Relaxed structures from a DFT study of an adlayer of cod on Rh(211)

They can include metastable forms and reference structures, such as a clean host or a free molecule. Learned potentials proposed many of the starting structures, and made any amorphous part.

A slab (C8H12Rh120), relaxed in rev-vdW-DF2 with the first 60 atoms held:
140
Lattice="13.4753 0 0 -2.6951 13.2031 0 0 0 27.5" pbc="T T F"
Rh 6.738 0 6
Rh -0.27 1.32 6
Rh 6.199 2.641 6
Rh -0.808 3.961 6
Rh 5.66 5.281 6
Rh -1.347 6.601 6
Rh 5.121 7.922 6
Rh -1.887 9.242 6
Rh 4.582 10.562 6
Rh -2.426 11.883 6
Rh 2.156 0.44 6.778
Rh 8.624 1.76 6.778
Rh 1.617 3.081 6.778
Rh 8.085 4.401 6.778
Rh 1.078 5.721 6.778
Rh 7.546 7.042 6.778
Rh 0.539 8.362 6.778
Rh 7.007 9.682 6.778
Rh 0 11.002 6.778
Rh 6.468 12.323 6.778
Rh 11.05 0.88 7.556
Rh 4.043 2.2 7.556
Rh 10.511 3.521 7.556
Rh 3.504 4.841 7.556
Rh 9.972 6.161 7.556
Rh 2.965 7.482 7.556
Rh 9.433 8.802 7.556
Rh 2.426 10.122 7.556
Rh 8.894 11.443 7.556
Rh 1.887 12.763 7.556
Rh 0 0 8.334
Rh 6.468 1.32 8.334
Rh -0.539 2.641 8.334
Rh 5.929 3.961 8.334
Rh -1.078 5.281 8.334
Rh 5.39 6.601 8.334
Rh -1.617 7.922 8.334
Rh 4.851 9.242 8.334
Rh -2.156 10.562 8.334
Rh 4.312 11.883 8.334
Rh 8.894 0.44 9.112
Rh 1.887 1.76 9.112
Rh 8.355 3.081 9.112
Rh 1.347 4.401 9.112
Rh 7.816 5.721 9.112
Rh 0.808 7.042 9.112
Rh 7.277 8.362 9.112
Rh 0.27 9.682 9.112
Rh 6.738 11.002 9.112
Rh -0.269 12.323 9.112
Rh 4.312 0.88 9.89
Rh 10.78 2.2 9.89
Rh 3.773 3.521 9.89
Rh 10.241 4.841 9.89
Rh 3.234 6.161 9.89
Rh 9.702 7.482 9.89
Rh 2.695 8.802 9.89
Rh 9.163 10.122 9.89
Rh 2.156 11.443 9.89
Rh 8.624 12.763 9.89
Rh 13.182 1.317 10.656
Rh 6.179 2.636 10.653
Rh 12.644 3.957 10.654
Rh 5.641 5.276 10.652
Rh 12.105 6.596 10.653
Rh 5.101 7.918 10.652
Rh 11.566 9.236 10.652
Rh 4.564 10.559 10.656
Rh 11.025 11.881 10.66
Rh 4.025 13.198 10.654
Rh 2.131 0.434 11.388
Rh 8.595 1.748 11.395
Rh 1.584 3.073 11.391
Rh 8.055 4.394 11.391
Rh 1.043 5.713 11.394
Rh 7.514 7.04 11.396
Rh 0.505 8.354 11.392
Rh 6.98 9.679 11.399
Rh -0.028 10.996 11.389
Rh 6.447 12.311 11.399
Rh 11.054 0.86 12.203
Rh 4.04 2.201 12.176
Rh 10.51 3.509 12.181
Rh 3.501 4.842 12.176
Rh 9.964 6.175 12.182
Rh 2.958 7.481 12.175
Rh 9.425 8.827 12.206
Rh 2.423 10.121 12.175
Rh 8.894 11.447 12.229
Rh 1.889 12.762 12.177
Rh 0.013 0.01 13.031
Rh 6.463 1.324 13.036
Rh -0.53 2.642 13.032
Rh 5.924 3.96 13.037
Rh 12.394 5.285 13.038
Rh 5.381 6.595 13.031
Rh -1.614 7.928 13.034
Rh 4.843 9.235 13.039
Rh -2.14 10.574 13.008
Rh 4.307 11.884 13.039
Rh 8.862 0.45 13.684
Rh 1.88 1.761 13.695
Rh 8.335 3.083 13.689
Rh 1.336 4.401 13.693
Rh 7.791 5.713 13.689
Rh 0.794 7.041 13.695
Rh 7.251 8.343 13.698
Rh 0.262 9.681 13.693
Rh 6.711 10.972 13.692
Rh -0.273 12.324 13.695
Rh 4.258 0.871 14.415
Rh 10.723 2.221 14.403
Rh 3.716 3.511 14.414
Rh 10.175 4.83 14.41
Rh 3.175 6.151 14.414
Rh 9.633 7.439 14.403
Rh 2.637 8.789 14.414
Rh 2.1 11.429 14.415
Rh 9.182 10.119 14.486
Rh 8.519 12.752 14.503
H -2.057 12.146 15.778
H 11.227 9.658 16.009
H 6.489 10.77 16.151
H 9.394 0.083 16.339
C 10.402 10.336 16.268
C 7.554 12.603 16.455
C 11.5 0.045 16.596
H 11.44 1.148 16.593
C 9.195 9.689 16.625
H 9.268 8.589 16.667
C 10.933 11.69 16.665
C 7.091 11.255 16.953
C 10.032 12.738 17.327
H -1.706 11.493 17.367
H 13.372 0.407 17.517
C 8.083 10.225 17.506
H 7.474 9.362 17.817
H 6.355 11.46 17.756
H 9.717 12.38 18.323
H 8.534 10.618 18.433

A slab (C8H12Rh120), relaxed in rev-vdW-DF2 with the first 60 atoms held:
140
Lattice="13.4753 0 0 -2.6951 13.2031 0 0 0 27.5" pbc="T T F"
Rh 6.738 0 6
Rh -0.27 1.32 6
Rh 6.199 2.641 6
Rh -0.808 3.961 6
Rh 5.66 5.281 6
Rh -1.347 6.601 6
Rh 5.121 7.922 6
Rh -1.887 9.242 6
Rh 4.582 10.562 6
Rh -2.426 11.883 6
Rh 2.156 0.44 6.778
Rh 8.624 1.76 6.778
Rh 1.617 3.081 6.778
Rh 8.085 4.401 6.778
Rh 1.078 5.721 6.778
Rh 7.546 7.042 6.778
Rh 0.539 8.362 6.778
Rh 7.007 9.682 6.778
Rh 0 11.002 6.778
Rh 6.468 12.323 6.778
Rh 11.05 0.88 7.556
Rh 4.043 2.2 7.556
Rh 10.511 3.521 7.556
Rh 3.504 4.841 7.556
Rh 9.972 6.161 7.556
Rh 2.965 7.482 7.556
Rh 9.433 8.802 7.556
Rh 2.426 10.122 7.556
Rh 8.894 11.443 7.556
Rh 1.887 12.763 7.556
Rh 0 0 8.334
Rh 6.468 1.32 8.334
Rh -0.539 2.641 8.334
Rh 5.929 3.961 8.334
Rh -1.078 5.281 8.334
Rh 5.39 6.601 8.334
Rh -1.617 7.922 8.334
Rh 4.851 9.242 8.334
Rh -2.156 10.562 8.334
Rh 4.312 11.883 8.334
Rh 8.894 0.44 9.112
Rh 1.887 1.76 9.112
Rh 8.355 3.081 9.112
Rh 1.347 4.401 9.112
Rh 7.816 5.721 9.112
Rh 0.808 7.042 9.112
Rh 7.277 8.362 9.112
Rh 0.27 9.682 9.112
Rh 6.738 11.002 9.112
Rh -0.269 12.323 9.112
Rh 4.312 0.88 9.89
Rh 10.78 2.2 9.89
Rh 3.773 3.521 9.89
Rh 10.241 4.841 9.89
Rh 3.234 6.161 9.89
Rh 9.702 7.482 9.89
Rh 2.695 8.802 9.89
Rh 9.163 10.122 9.89
Rh 2.156 11.443 9.89
Rh 8.624 12.763 9.89
Rh 13.181 1.31 10.646
Rh 6.18 2.637 10.652
Rh 12.641 3.955 10.654
Rh 5.641 5.278 10.653
Rh 12.104 6.599 10.658
Rh 5.103 7.918 10.651
Rh 11.562 9.239 10.655
Rh 4.564 10.559 10.653
Rh 11.027 11.876 10.655
Rh 4.023 13.199 10.651
Rh 2.121 0.431 11.393
Rh 8.598 1.763 11.396
Rh 1.58 3.072 11.393
Rh 8.062 4.392 11.393
Rh 1.053 5.717 11.386
Rh 7.523 7.025 11.405
Rh 0.505 8.356 11.392
Rh 6.98 9.673 11.393
Rh -0.036 10.994 11.393
Rh 6.438 12.321 11.392
Rh 11.04 0.898 12.189
Rh 4.037 2.2 12.174
Rh 10.511 3.55 12.233
Rh 3.508 4.841 12.173
Rh 9.976 6.149 12.208
Rh 2.967 7.482 12.174
Rh 9.436 8.787 12.198
Rh 2.422 10.123 12.175
Rh 8.892 11.442 12.179
Rh 1.884 12.764 12.175
Rh 0.001 0.003 13.035
Rh 6.458 1.315 13.033
Rh -0.533 2.639 13.009
Rh 5.93 3.961 13.041
Rh -1.067 5.296 12.991
Rh 5.376 6.614 13.031
Rh -1.609 7.928 13.033
Rh 4.847 9.25 13.037
Rh -2.156 10.562 13.038
Rh 4.306 11.884 13.034
Rh 8.871 0.443 13.688
Rh 1.877 1.759 13.694
Rh 8.318 3.054 13.688
Rh 1.352 4.398 13.688
Rh 7.789 5.715 13.67
Rh 0.809 7.045 13.692
Rh 7.247 8.37 13.688
Rh 0.261 9.683 13.696
Rh 6.714 11.008 13.686
Rh -0.282 12.322 13.692
Rh 4.255 0.869 14.412
Rh 3.723 3.508 14.412
Rh 3.178 6.15 14.414
Rh 2.641 8.793 14.414
Rh 9.087 10.129 14.409
Rh 2.098 11.433 14.414
Rh 8.558 12.742 14.407
Rh 10.748 2.125 14.464
Rh 9.633 7.527 14.458
Rh 10.201 4.856 14.668
H -0.604 4.523 15.37
H 7.746 5.295 15.945
H 11.794 2.59 15.984
C 11.956 4.705 15.958
C 11.175 3.536 16.211
H -0.905 6.702 16.236
H 8.969 7.241 16.203
C 8.783 5.113 16.291
C 9.609 6.285 16.335
H 8.24 3.131 16.789
C 12.068 5.923 16.836
C 8.868 3.927 17.224
C 10.728 6.47 17.346
C 10.288 3.381 17.439
H 10.841 7.542 17.563
H 10.222 2.315 17.701
H -0.728 5.699 17.682
H 8.403 4.193 18.194
H 10.775 3.879 18.294
H 10.439 5.989 18.296

A slab (C8H12Rh120), relaxed in rev-vdW-DF2 with the first 60 atoms held:
140
Lattice="13.4753 0 0 -2.6951 13.2031 0 0 0 27.5" pbc="T T F"
Rh 6.738 0 6
Rh -0.27 1.32 6
Rh 6.199 2.641 6
Rh -0.808 3.961 6
Rh 5.66 5.281 6
Rh -1.347 6.601 6
Rh 5.121 7.922 6
Rh -1.887 9.242 6
Rh 4.582 10.562 6
Rh -2.426 11.883 6
Rh 2.156 0.44 6.778
Rh 8.624 1.76 6.778
Rh 1.617 3.081 6.778
Rh 8.085 4.401 6.778
Rh 1.078 5.721 6.778
Rh 7.546 7.042 6.778
Rh 0.539 8.362 6.778
Rh 7.007 9.682 6.778
Rh 0 11.002 6.778
Rh 6.468 12.323 6.778
Rh 11.05 0.88 7.556
Rh 4.043 2.2 7.556
Rh 10.511 3.521 7.556
Rh 3.504 4.841 7.556
Rh 9.972 6.161 7.556
Rh 2.965 7.482 7.556
Rh 9.433 8.802 7.556
Rh 2.426 10.122 7.556
Rh 8.894 11.443 7.556
Rh 1.887 12.763 7.556
Rh 0 0 8.334
Rh 6.468 1.32 8.334
Rh -0.539 2.641 8.334
Rh 5.929 3.961 8.334
Rh -1.078 5.281 8.334
Rh 5.39 6.601 8.334
Rh -1.617 7.922 8.334
Rh 4.851 9.242 8.334
Rh -2.156 10.562 8.334
Rh 4.312 11.883 8.334
Rh 8.894 0.44 9.112
Rh 1.887 1.76 9.112
Rh 8.355 3.081 9.112
Rh 1.347 4.401 9.112
Rh 7.816 5.721 9.112
Rh 0.808 7.042 9.112
Rh 7.277 8.362 9.112
Rh 0.27 9.682 9.112
Rh 6.738 11.002 9.112
Rh -0.269 12.323 9.112
Rh 4.312 0.88 9.89
Rh 10.78 2.2 9.89
Rh 3.773 3.521 9.89
Rh 10.241 4.841 9.89
Rh 3.234 6.161 9.89
Rh 9.702 7.482 9.89
Rh 2.695 8.802 9.89
Rh 9.163 10.122 9.89
Rh 2.156 11.443 9.89
Rh 8.624 12.763 9.89
Rh 11.025 11.873 10.646
Rh 13.18 1.315 10.653
Rh 6.181 2.637 10.653
Rh 12.644 3.959 10.657
Rh 5.642 5.278 10.651
Rh 12.101 6.599 10.655
Rh 5.103 7.919 10.653
Rh 11.566 9.235 10.655
Rh 4.563 10.558 10.651
Rh 4.024 13.199 10.652
Rh 2.119 0.432 11.393
Rh 8.602 1.751 11.393
Rh 1.592 3.077 11.386
Rh 8.063 4.385 11.404
Rh 1.044 5.716 11.392
Rh 7.52 7.032 11.393
Rh 0.504 8.354 11.393
Rh 6.977 9.681 11.392
Rh -0.035 10.994 11.393
Rh 6.442 12.325 11.397
Rh 11.05 0.909 12.235
Rh 4.048 2.2 12.173
Rh 10.515 3.509 12.207
Rh 3.507 4.842 12.174
Rh 9.975 6.146 12.199
Rh 2.962 7.483 12.175
Rh 9.431 8.801 12.179
Rh 2.424 10.124 12.175
Rh 8.885 11.46 12.188
Rh 1.882 12.762 12.174
Rh 6.471 1.321 13.042
Rh -0.527 2.656 12.988
Rh 5.917 3.973 13.031
Rh -1.069 5.288 13.033
Rh 5.387 6.609 13.037
Rh -1.617 7.922 13.038
Rh 4.845 9.244 13.034
Rh -2.155 10.565 13.034
Rh 4.303 11.877 13.033
Rh -2.688 13.2 13.007
Rh 8.858 0.414 13.689
Rh 1.893 1.757 13.688
Rh 8.33 3.074 13.669
Rh 1.349 4.405 13.691
Rh 7.786 5.729 13.689
Rh 0.801 7.043 13.696
Rh 7.254 8.368 13.686
Rh 0.258 9.681 13.692
Rh 6.717 11.007 13.688
Rh -0.278 12.321 13.694
Rh 4.263 0.867 14.412
Rh 3.718 3.509 14.413
Rh 3.181 6.153 14.414
Rh 9.626 7.489 14.409
Rh 2.638 8.793 14.414
Rh 9.097 10.102 14.407
Rh 2.099 11.431 14.413
Rh 10.171 4.885 14.458
Rh 8.594 12.688 14.466
Rh 10.744 2.215 14.669
H -0.042 1.901 15.334
C 12.523 2.08 15.933
H 8.313 2.632 15.982
H 9.678 13.166 15.959
C 11.754 0.905 16.2
H -0.345 4.08 16.197
H 9.521 4.592 16.207
C 9.354 2.465 16.316
C 10.171 3.644 16.338
H 8.835 0.484 16.843
C 12.639 3.3 16.806
C 9.467 1.287 17.257
C 11.304 3.843 17.331
C 10.894 0.751 17.446
H 11.413 4.918 17.539
H -0.145 3.082 17.644
H 8.145 12.889 17.716
H 9.023 1.559 18.235
H 11.397 1.256 18.288
H 11.031 3.368 18.289

A slab (C8H12Rh120), relaxed in rev-vdW-DF2 with the first 60 atoms held:
140
Lattice="13.4753 0 0 -2.6951 13.2031 0 0 0 27.5" pbc="T T F"
Rh 6.738 0 6
Rh -0.27 1.32 6
Rh 6.199 2.641 6
Rh -0.808 3.961 6
Rh 5.66 5.281 6
Rh -1.347 6.601 6
Rh 5.121 7.922 6
Rh -1.887 9.242 6
Rh 4.582 10.562 6
Rh -2.426 11.883 6
Rh 2.156 0.44 6.778
Rh 8.624 1.76 6.778
Rh 1.617 3.081 6.778
Rh 8.085 4.401 6.778
Rh 1.078 5.721 6.778
Rh 7.546 7.042 6.778
Rh 0.539 8.362 6.778
Rh 7.007 9.682 6.778
Rh 0 11.002 6.778
Rh 6.468 12.323 6.778
Rh 11.05 0.88 7.556
Rh 4.043 2.2 7.556
Rh 10.511 3.521 7.556
Rh 3.504 4.841 7.556
Rh 9.972 6.161 7.556
Rh 2.965 7.482 7.556
Rh 9.433 8.802 7.556
Rh 2.426 10.122 7.556
Rh 8.894 11.443 7.556
Rh 1.887 12.763 7.556
Rh 0 0 8.334
Rh 6.468 1.32 8.334
Rh -0.539 2.641 8.334
Rh 5.929 3.961 8.334
Rh -1.078 5.281 8.334
Rh 5.39 6.601 8.334
Rh -1.617 7.922 8.334
Rh 4.851 9.242 8.334
Rh -2.156 10.562 8.334
Rh 4.312 11.883 8.334
Rh 8.894 0.44 9.112
Rh 1.887 1.76 9.112
Rh 8.355 3.081 9.112
Rh 1.347 4.401 9.112
Rh 7.816 5.721 9.112
Rh 0.808 7.042 9.112
Rh 7.277 8.362 9.112
Rh 0.27 9.682 9.112
Rh 6.738 11.002 9.112
Rh -0.269 12.323 9.112
Rh 4.312 0.88 9.89
Rh 10.78 2.2 9.89
Rh 3.773 3.521 9.89
Rh 10.241 4.841 9.89
Rh 3.234 6.161 9.89
Rh 9.702 7.482 9.89
Rh 2.695 8.802 9.89
Rh 9.163 10.122 9.89
Rh 2.156 11.443 9.89
Rh 8.624 12.763 9.89
Rh 13.182 1.312 10.651
Rh 6.179 2.637 10.653
Rh 12.647 3.956 10.653
Rh 5.643 5.277 10.655
Rh 12.105 6.598 10.66
Rh 5.106 7.915 10.654
Rh 11.566 9.239 10.653
Rh 4.564 10.557 10.654
Rh 11.026 11.878 10.654
Rh 4.023 13.196 10.651
Rh 2.121 0.431 11.393
Rh 8.594 1.759 11.393
Rh 1.583 3.073 11.393
Rh 8.057 4.395 11.408
Rh 1.055 5.717 11.388
Rh 7.526 7.019 11.42
Rh 0.505 8.355 11.396
Rh 6.982 9.67 11.395
Rh -0.034 10.994 11.393
Rh 6.44 12.318 11.392
Rh 11.038 0.904 12.196
Rh 4.036 2.198 12.175
Rh 10.509 3.539 12.204
Rh 3.506 4.84 12.175
Rh 9.979 6.154 12.207
Rh 2.968 7.482 12.177
Rh 9.436 8.798 12.175
Rh 2.425 10.121 12.177
Rh 8.891 11.443 12.179
Rh 1.883 12.76 12.175
Rh 0 0.005 13.036
Rh 6.455 1.304 13.033
Rh -0.53 2.645 13.021
Rh 5.925 3.952 13.035
Rh -1.071 5.296 13.002
Rh 5.382 6.612 13.032
Rh -1.62 7.931 13.038
Rh 4.855 9.245 13.041
Rh -2.157 10.565 13.036
Rh 4.31 11.878 13.036
Rh 8.872 0.43 13.692
Rh 1.876 1.759 13.695
Rh 8.316 3.025 13.682
Rh 1.344 4.401 13.692
Rh 7.795 5.714 13.721
Rh 0.808 7.042 13.697
Rh 7.27 8.375 13.688
Rh 0.26 9.681 13.696
Rh 6.725 11.003 13.69
Rh -0.282 12.321 13.692
Rh 4.254 0.868 14.413
Rh 10.759 2.142 14.448
Rh 3.719 3.508 14.413
Rh 3.179 6.148 14.415
Rh 2.641 8.792 14.414
Rh 9.113 10.127 14.413
Rh 2.098 11.431 14.414
Rh 8.562 12.744 14.409
Rh 10.184 4.832 14.547
Rh 9.654 7.49 14.487
H -0.822 4.71 15.621
H 7.538 5.545 15.636
C 8.615 5.369 15.992
C 11.673 4.867 16.096
H 11.552 2.736 16.151
C 10.913 3.67 16.285
H -1.307 6.897 16.328
H 7.93 3.383 16.364
C 9.181 6.668 16.387
H 8.406 7.433 16.594
C 8.505 4.15 16.914
C 11.655 6.125 16.928
C 9.842 3.54 17.354
C 10.308 6.696 17.403
H 9.687 2.477 17.59
H 10.478 7.738 17.714
H 7.894 4.426 17.797
H -1.173 5.953 17.812
H 10.206 4.014 18.28
H 9.965 6.165 18.312

A slab (C8H12Rh120), relaxed in rev-vdW-DF2 with the first 60 atoms held:
140
Lattice="13.4753 0 0 -2.6951 13.2031 0 0 0 27.5" pbc="T T F"
Rh 6.738 0 6
Rh -0.27 1.32 6
Rh 6.199 2.641 6
Rh -0.808 3.961 6
Rh 5.66 5.281 6
Rh -1.347 6.601 6
Rh 5.121 7.922 6
Rh -1.887 9.242 6
Rh 4.582 10.562 6
Rh -2.426 11.883 6
Rh 2.156 0.44 6.778
Rh 8.624 1.76 6.778
Rh 1.617 3.081 6.778
Rh 8.085 4.401 6.778
Rh 1.078 5.721 6.778
Rh 7.546 7.042 6.778
Rh 0.539 8.362 6.778
Rh 7.007 9.682 6.778
Rh 0 11.002 6.778
Rh 6.468 12.323 6.778
Rh 11.05 0.88 7.556
Rh 4.043 2.2 7.556
Rh 10.511 3.521 7.556
Rh 3.504 4.841 7.556
Rh 9.972 6.161 7.556
Rh 2.965 7.482 7.556
Rh 9.433 8.802 7.556
Rh 2.426 10.122 7.556
Rh 8.894 11.443 7.556
Rh 1.887 12.763 7.556
Rh 0 0 8.334
Rh 6.468 1.32 8.334
Rh -0.539 2.641 8.334
Rh 5.929 3.961 8.334
Rh -1.078 5.281 8.334
Rh 5.39 6.601 8.334
Rh -1.617 7.922 8.334
Rh 4.851 9.242 8.334
Rh -2.156 10.562 8.334
Rh 4.312 11.883 8.334
Rh 8.894 0.44 9.112
Rh 1.887 1.76 9.112
Rh 8.355 3.081 9.112
Rh 1.347 4.401 9.112
Rh 7.816 5.721 9.112
Rh 0.808 7.042 9.112
Rh 7.277 8.362 9.112
Rh 0.27 9.682 9.112
Rh 6.738 11.002 9.112
Rh -0.269 12.323 9.112
Rh 4.312 0.88 9.89
Rh 10.78 2.2 9.89
Rh 3.773 3.521 9.89
Rh 10.241 4.841 9.89
Rh 3.234 6.161 9.89
Rh 9.702 7.482 9.89
Rh 2.695 8.802 9.89
Rh 9.163 10.122 9.89
Rh 2.156 11.443 9.89
Rh 8.624 12.763 9.89
Rh 11.025 11.873 10.647
Rh 13.18 1.315 10.654
Rh 6.18 2.638 10.653
Rh 12.644 3.959 10.657
Rh 5.642 5.278 10.651
Rh 12.101 6.599 10.655
Rh 5.103 7.919 10.653
Rh 11.566 9.236 10.655
Rh 4.562 10.558 10.651
Rh 4.024 13.199 10.652
Rh 2.119 0.432 11.393
Rh 8.601 1.751 11.394
Rh 1.592 3.077 11.386
Rh 8.063 4.384 11.405
Rh 1.044 5.715 11.392
Rh 7.52 7.032 11.393
Rh 0.503 8.354 11.393
Rh 6.977 9.68 11.391
Rh -0.035 10.994 11.393
Rh 6.441 12.325 11.396
Rh 11.05 0.909 12.233
Rh 4.047 2.2 12.173
Rh 10.515 3.508 12.208
Rh 3.506 4.842 12.174
Rh 9.975 6.146 12.197
Rh 2.962 7.482 12.175
Rh 9.431 8.802 12.179
Rh 2.423 10.124 12.175
Rh 8.883 11.461 12.189
Rh 1.881 12.762 12.174
Rh 6.469 1.321 13.041
Rh -0.528 2.655 12.991
Rh 5.915 3.973 13.031
Rh -1.069 5.287 13.033
Rh 5.386 6.609 13.037
Rh -1.617 7.922 13.037
Rh 4.845 9.243 13.034
Rh -2.155 10.566 13.035
Rh 4.302 11.877 13.033
Rh -2.689 13.201 13.01
Rh 8.857 0.413 13.688
Rh 1.89 1.758 13.689
Rh 8.328 3.076 13.671
Rh 1.347 4.404 13.692
Rh 7.787 5.73 13.688
Rh 0.8 7.043 13.696
Rh 7.254 8.367 13.686
Rh 0.257 9.681 13.692
Rh 6.714 11.004 13.688
Rh -0.279 12.322 13.694
Rh 4.261 0.867 14.412
Rh 3.717 3.509 14.414
Rh 3.18 6.153 14.414
Rh 9.626 7.489 14.408
Rh 2.637 8.793 14.414
Rh 9.096 10.102 14.406
Rh 2.099 11.431 14.412
Rh 10.175 4.888 14.458
Rh 8.593 12.687 14.463
Rh 10.741 2.216 14.666
H -0.074 1.858 15.391
H 8.276 2.683 15.932
C 12.484 2.049 15.973
H 9.608 13.136 16.003
C 11.691 0.887 16.221
H 9.515 4.615 16.2
C 9.311 2.489 16.279
C 10.147 3.653 16.331
H -0.363 4.041 16.253
H 8.748 0.51 16.769
C 12.599 3.266 16.85
C 9.378 1.3 17.211
C 10.79 0.742 17.441
C 11.261 3.826 17.35
H 11.382 4.897 17.57
H -0.206 3.037 17.702
H 8.016 12.88 17.704
H 8.906 1.568 18.177
H 11.274 1.236 18.299
H 10.959 3.347 18.297

A slab (C16H24Rh120), relaxed in rev-vdW-DF2 with the first 60 atoms held:
160
Lattice="13.4753 0 0 -2.6951 13.2031 0 0 0 27.5" pbc="T T F"
Rh 6.738 0 6
Rh -0.27 1.32 6
Rh 6.199 2.641 6
Rh -0.808 3.961 6
Rh 5.66 5.281 6
Rh -1.347 6.601 6
Rh 5.121 7.922 6
Rh -1.887 9.242 6
Rh 4.582 10.562 6
Rh -2.426 11.883 6
Rh 2.156 0.44 6.778
Rh 8.624 1.76 6.778
Rh 1.617 3.081 6.778
Rh 8.085 4.401 6.778
Rh 1.078 5.721 6.778
Rh 7.546 7.042 6.778
Rh 0.539 8.362 6.778
Rh 7.007 9.682 6.778
Rh 0 11.002 6.778
Rh 6.468 12.323 6.778
Rh 11.05 0.88 7.556
Rh 4.043 2.2 7.556
Rh 10.511 3.521 7.556
Rh 3.504 4.841 7.556
Rh 9.972 6.161 7.556
Rh 2.965 7.482 7.556
Rh 9.433 8.802 7.556
Rh 2.426 10.122 7.556
Rh 8.894 11.443 7.556
Rh 1.887 12.763 7.556
Rh 0 0 8.334
Rh 6.468 1.32 8.334
Rh -0.539 2.641 8.334
Rh 5.929 3.961 8.334
Rh -1.078 5.281 8.334
Rh 5.39 6.601 8.334
Rh -1.617 7.922 8.334
Rh 4.851 9.242 8.334
Rh -2.156 10.562 8.334
Rh 4.312 11.883 8.334
Rh 8.894 0.44 9.112
Rh 1.887 1.76 9.112
Rh 8.355 3.081 9.112
Rh 1.347 4.401 9.112
Rh 7.816 5.721 9.112
Rh 0.808 7.042 9.112
Rh 7.277 8.362 9.112
Rh 0.27 9.682 9.112
Rh 6.738 11.002 9.112
Rh -0.269 12.323 9.112
Rh 4.312 0.88 9.89
Rh 10.78 2.2 9.89
Rh 3.773 3.521 9.89
Rh 10.241 4.841 9.89
Rh 3.234 6.161 9.89
Rh 9.702 7.482 9.89
Rh 2.695 8.802 9.89
Rh 9.163 10.122 9.89
Rh 2.156 11.443 9.89
Rh 8.624 12.763 9.89
Rh 11.568 9.235 10.649
Rh 13.185 1.317 10.657
Rh 6.174 2.639 10.658
Rh 12.648 3.956 10.652
Rh 5.638 5.276 10.652
Rh 12.106 6.596 10.65
Rh 5.099 7.918 10.65
Rh 4.562 10.556 10.653
Rh 11.026 11.88 10.658
Rh 4.023 13.196 10.651
Rh 2.137 0.438 11.395
Rh 8.602 1.749 11.391
Rh 1.596 3.069 11.399
Rh 8.064 4.395 11.386
Rh 1.048 5.708 11.396
Rh 7.514 7.039 11.395
Rh 0.508 8.354 11.39
Rh 6.978 9.678 11.401
Rh -0.026 11.002 11.393
Rh 6.446 12.31 11.398
Rh 11.055 0.858 12.202
Rh 4.043 2.205 12.231
Rh 10.516 3.508 12.181
Rh 3.509 4.822 12.202
Rh 9.965 6.175 12.18
Rh 2.961 7.469 12.178
Rh 9.427 8.828 12.204
Rh 2.419 10.135 12.179
Rh 8.891 11.446 12.23
Rh 1.885 12.787 12.206
Rh 0.006 -0.001 13.03
Rh 6.479 1.332 13.003
Rh -0.534 2.641 13.031
Rh 5.939 3.966 13.027
Rh 12.389 5.285 13.035
Rh 5.39 6.594 13.023
Rh -1.618 7.923 13.032
Rh 4.841 9.236 13.038
Rh -2.148 10.565 13.001
Rh 4.311 11.887 13.033
Rh 8.868 0.451 13.683
Rh 1.865 1.735 13.695
Rh 8.343 3.084 13.691
Rh 1.317 4.412 13.686
Rh 7.796 5.714 13.691
Rh 0.786 7.044 13.691
Rh 7.251 8.343 13.699
Rh 0.25 9.674 13.689
Rh 6.709 10.974 13.692
Rh -0.287 12.307 13.702
Rh 10.725 2.22 14.405
Rh 10.18 4.831 14.412
Rh 3.176 6.185 14.402
Rh 9.635 7.437 14.403
Rh 2.63 8.789 14.41
Rh 2.091 11.395 14.404
Rh 4.33 0.877 14.491
Rh 3.68 3.514 14.503
Rh 9.179 10.117 14.486
Rh 8.523 12.751 14.511
H 6.609 2.85 15.755
H -2.055 12.106 15.805
H 6.358 0.368 16.01
H 11.203 9.613 16.022
H 6.47 10.784 16.134
H 1.649 1.595 16.184
H 9.407 0.095 16.343
C 5.552 1.071 16.267
C 10.383 10.301 16.273
H 1.911 4.109 16.363
C 2.751 3.407 16.466
C 7.556 12.601 16.457
C 11.512 0.022 16.607
C 4.329 0.458 16.633
H 11.472 1.126 16.609
C 4.021 4.021 16.581
H 3.989 5.124 16.569
C 9.163 9.666 16.617
C 6.118 2.414 16.651
H 9.225 8.566 16.656
C 10.927 11.645 16.686
H 1.675 12.56 16.678
C 7.072 11.255 16.943
C 2.264 2.072 16.98
C 5.246 3.492 17.304
H 6.953 2.207 17.352
H -1.72 11.432 17.394
C 10.024 12.689 17.353
C 3.245 1.03 17.528
H 5.914 4.353 17.47
C 8.047 10.206 17.492
H 13.367 0.349 17.574
H 6.335 11.461 17.746
H 1.543 2.299 17.791
H 7.424 9.345 17.782
H 2.625 0.182 17.864
H 4.936 3.158 18.309
H 9.688 12.312 18.334
H 3.72 1.426 18.442
H 8.491 10.579 18.432
